Crystal record: RbCs3BrICl2 (P4/mmm)

This crystal was modelled from KTl3BrI3 (Pm-3m; itself a randomly generated crystal) by replacing Tl by Cs, then replacing 66.7% of the I by Cl in an ordered pattern, then replacing K by Rb.

The geometry is from PBEsol (Quantum ESPRESSO, 45 Ry cutoff) under symmetry constraints. Single-point runs followed with the hybrid HSE06@PBE (GPAW). Values from the machine-learned potential PET-OMat-S follow a separate relaxation.

Computing times, on virtual CPUs of a shared server
Method | k-points | One run
PBEsol (Quantum ESPRESSO) | 4×4×4 | 2.8 min on 4 CPUs
r2SCAN (VASP) | 4×4×4 | not given
HSE06@PBE (GPAW) | 2×2×2 | not given
PET-OMat-S | n/a | under 1 s on 1 CPU
One run is the wall time to compute the 8-atom cell from scratch, at fixed geometry with those k-points, plus any analysis of its bands, orbitals and charges, which differs between methods.

Spin-orbit coupling is left out of the properties listed below, though the crystal holds I. The formation energy's elemental references include the Br2 molecule and the I2 molecule.

Property | PBEsol | HSE06@PBE | PET-OMat-S
Band gap (eV) | 4.14 | 5.17 | n/a
Formation energy (eV/atom) | −1.871 | n/a | −1.913
Volume per atom (Å³) | 45.31 | n/a | 49.14
Bulk modulus (GPa) | n/a | n/a | 10

In PBEsol the gap is direct; the valence edge is mainly I p. Local-orbital LDA in the program SIESTA disagrees on the volume per atom, giving 40.93 Å³.

At 0 K, local-orbital LDA in the program SIESTA finds no imaginary vibration at the zone centre, though PET-OMat-S finds a vibration that is very soft or unstable.

{"space_group": "P4/mmm (No. 123)", "abc_angstrom": [7.172, 7.172, 7.047], "angles": [90, 90, 90], "sites": [["Rb", "1d", 0.5, 0.5, 0.5], ["Br", "1a", 0, 0, 0], ["Cl", "2e", 0, 0.5, 0.5], ["I", "1c", 0.5, 0.5, 0], ["Cs", "1b", 0, 0, 0.5], ["Cs", "2f", 0, 0.5, 0]]}